Relaxed surfaces of Cs4CNBr3 (Aem2)

Miller indices refer to the conventional cell with roughly a = 12.2 Å, b = 12.1 Å, c = 8.7 Å. A slab's termination, or an adsorbate's site, needn't be the most stable one. Unless it was free, the lattice is the bulk crystal's, which may come from another functional.

A (011) slab (12 Br, 4 C, 16 Cs and 4 N atoms), relaxed in r2SCAN with the first 13 atoms held:
36
Lattice="7.4375 0 0 0 12.2168 0 0 0 30.7575" pbc="T T F"
Cs 5.003 6.025 13.384
Br 1.398 0 13.543
Br 1.339 6.108 13.46
Cs 5.144 12.173 13.58
N 6.061 8.682 14.856
Br 6.336 3.054 15.239
Cs 2.607 3.062 15.312
Cs 2.69 9.155 15.252
C 6.537 9.522 15.519
Cs 0.098 6.192 16.908
Br 3.871 6.108 16.984
Cs 0.239 0.044 17.105
Br 3.931 0 17.067
Cs 5.861 2.97 8.023
Br 2.106 2.989 8.109
Cs 2.677 6.03 9.925
Br 6.397 5.951 9.908
Br 6.503 0.04 9.974
Cs 2.799 0.09 10.088
N 3.52 3.604 11.738
Br 3.628 9.147 11.666
Cs 7.301 9.097 11.732
Cs 0.244 3.037 11.793
C 4.096 2.617 11.985
N 1.272 3.331 18.379
Br 1.38 9.163 18.747
Cs 5.131 9.173 18.703
Cs 5.484 3.07 18.816
C 2.06 2.929 19.147
Cs 2.573 6.148 20.453
Br 6.313 6.141 20.5
Br 6.428 0.011 20.589
Cs 2.717 12.097 20.576
C 3.769 9.142 21.902
Cs 7.078 9.134 22.27
N 2.742 8.899 22.407

A (011) slab (12 Br, 4 C, 16 Cs and 4 N atoms), relaxed in r2SCAN with the first 15 atoms held:
36
Lattice="7.4375 0 0 0 12.2168 0 0 0 29.202" pbc="T T F"
Cs 0.157 3.062 12.111
Br 3.804 9.163 12.097
Cs 0.075 9.155 12.17
C 4.005 2.695 12.377
Cs 5.003 6.025 13.767
Br 1.339 6.108 13.843
Br 1.398 0 13.926
Cs 5.144 12.173 13.963
N 6.061 8.682 15.239
Br 6.336 3.054 15.622
Cs 2.69 9.155 15.635
Cs 2.607 3.062 15.695
C 6.537 9.522 15.902
Cs 0.098 6.192 17.291
Br 3.871 6.108 17.367
C 2.176 9.239 8.514
Br 1.542 3.017 8.645
Cs 5.508 9.226 8.619
Cs 5.222 3.086 8.762
N 1.166 9.244 9.107
Cs 2.403 6.204 10.235
Br 6.187 6.133 10.272
Br 6.157 0.053 10.383
Cs 2.423 12.159 10.371
N 3.667 3.634 11.765
Br 3.879 0.024 17.446
Cs 0.199 0.077 17.447
N 1.221 3.452 18.748
Cs 5.402 3.089 19.183
Br 1.614 9.167 19.193
Cs 5.371 9.213 19.177
C 1.927 2.882 19.487
Cs 2.368 6.035 20.751
Br 6.257 0.047 20.914
Br 6.128 6.146 20.873
Cs 2.518 12.192 20.933

A (211) slab (18 Br, 6 C, 24 Cs and 6 N atoms), relaxed in r2SCAN with the first 20 atoms held:
54
Lattice="7.4375 0 0 -2.6921 18.6546 0 0 0 29.6528" pbc="T T F"
C 1.472 0.776 12.23
Cs 2.311 13.427 12.806
Br -1.353 13.424 12.919
Cs 0.079 3.977 12.965
Br 3.771 4.034 12.973
C 6.377 6.97 13.996
Cs 2.53 7.411 14.098
Br 1.111 16.744 14.084
Cs 4.82 16.684 14.126
N 5.901 8.02 14.196
Br 1.179 10.761 15.227
Cs 4.843 10.873 15.24
Cs 2.612 1.371 15.339
Br 6.304 1.371 15.281
N 3.369 14.055 15.778
Cs 4.98 4.702 16.445
Br 1.271 4.752 16.392
Cs -0.003 14.065 16.395
C 3.845 14.104 16.847
Cs -0.062 8.1 17.422
Br 3.317 0.11 8.37
Cs 7.002 0.152 8.358
Cs 2.165 9.349 8.379
Br 5.908 9.407 8.398
C 1.478 12.408 9.328
Br 6.099 3.426 9.492
Cs 4.888 12.683 9.502
Cs 2.377 3.307 9.603
N 0.619 13.077 9.757
Cs -0.027 16.086 10.609
Br 3.698 16.059 10.577
Br 1.412 6.705 10.663
Cs 5.177 6.71 10.683
N 0.757 0.778 11.304
Cs 4.963 0.749 11.823
Cs -0.136 10.095 11.834
Br 3.584 10.094 11.784
Br 3.726 8.065 17.524
Cs 2.507 17.321 17.541
Br -1.235 17.368 17.572
C 3.851 1.939 18.596
Br -1.437 11.42 18.741
Cs -0.146 2.083 18.767
Cs 2.257 11.351 18.771
N 2.996 2.315 19.303
Br 6.179 5.398 19.83
Cs 2.441 5.498 19.816
Br 1.241 14.748 19.84
Cs 4.971 14.753 19.912
N 1.112 8.685 20.442
Cs 0.267 18.111 20.926
Cs 5.459 8.688 20.976
Br 3.947 18.046 21.012
C 2.108 8.695 21.056

A (111) slab (12 Br, 4 C, 16 Cs and 4 N atoms), relaxed in r2SCAN with the first 18 atoms held:
36
Lattice="7.4375 0 0 2.3727 14.1045 0 0 0 26.0819" pbc="T T F"
N 0.996 4.241 10.793
Cs 2.471 1.058 11.326
N 5.901 12.125 11.273
Br 6.244 0.948 11.35
Cs 5.062 4.453 11.373
Cs 7.517 7.902 11.432
Br 3.771 7.959 11.422
C 6.377 11.067 11.428
Cs 2.53 11.517 11.38
C 1.472 4.637 11.786
Cs 7.376 13.257 14.295
Br 3.804 2.705 14.418
Br 8.709 9.756 14.417
Br 3.712 13.291 14.403
Cs 7.512 2.662 14.477
Cs 2.612 6.217 14.529
Br 6.304 6.197 14.475
Cs 4.98 9.726 14.484
Cs 7.423 2.67 8.241
Br 3.735 2.709 8.339
Br 6.166 6.237 8.346
Br 3.631 13.258 8.332
Cs 2.435 6.169 8.448
Br 8.674 9.736 8.436
Cs 4.981 9.719 8.455
Cs 7.319 13.254 8.471
N 5.837 1.306 17.241
N 3.327 8.372 17.288
Cs 2.686 0.898 17.412
Cs 7.597 7.96 17.442
Cs 2.539 11.489 17.399
Br 6.267 11.504 17.429
C 6.759 0.625 17.474
Br 1.376 4.419 17.52
Cs 5.108 4.402 17.466
C 4.239 7.679 17.529

A (101) slab (18 Br, 6 C, 24 Cs and 6 N atoms), relaxed in r2SCAN with the first 18 atoms held:
54
Lattice="12.08 0 0 0 14.9863 0 0 0 25.7303" pbc="T T F"
Br 0 1.295 11.728
Br 6.04 1.295 11.728
Cs 6.091 4.993 11.784
Cs 12.029 4.993 11.784
Br 0 8.73 11.811
Br 6.04 8.73 11.811
Cs 6.091 12.498 11.792
Cs 12.029 12.498 11.792
N 9.06 3.655 12.851
Cs 3.02 0.025 13.372
N 9.06 11.931 13.407
Cs 9.06 0.161 13.469
Br 3.02 3.774 13.514
Br 3.02 11.266 13.513
Cs 9.06 7.41 13.592
Cs 3.02 7.482 13.643
C 9.06 10.774 13.587
C 9.06 3.866 14.002
Br 0.041 3.66 8.232
Br 5.999 3.66 8.232
Cs 0.066 7.344 8.295
Cs 5.974 7.344 8.295
Br 6.042 11.113 8.321
Br 12.078 11.113 8.321
Cs 0.062 14.819 8.272
Cs 5.978 14.819 8.272
N 3.02 7.073 9.397
N 3.02 14.606 9.377
Cs 9.06 2.745 9.818
Br 9.06 13.963 9.933
Cs 3.02 2.817 9.959
Br 9.06 6.483 9.965
Cs 3.02 10.245 10.022
Cs 9.06 10.215 10.063
C 3.02 13.741 10.167
C 3.02 6.297 10.272
Cs 0.051 2.321 15.323
Cs 5.989 2.321 15.323
Br 6.058 13.618 15.267
Br 12.062 13.618 15.267
Br 6.055 6.081 15.37
Br 12.065 6.081 15.37
Cs 0.04 9.828 15.351
Cs 6 9.828 15.351
N 3.02 1.077 16.469
C 3.02 8.68 16.821
Cs 9.06 12.775 16.88
Cs 3.02 12.945 16.964
Br 9.06 1.486 17.06
C 3.02 2.053 17.114
Cs 9.06 5.231 17.092
Cs 3.02 5.363 17.094
Br 9.06 9.044 17.082
N 3.02 9.813 17.111
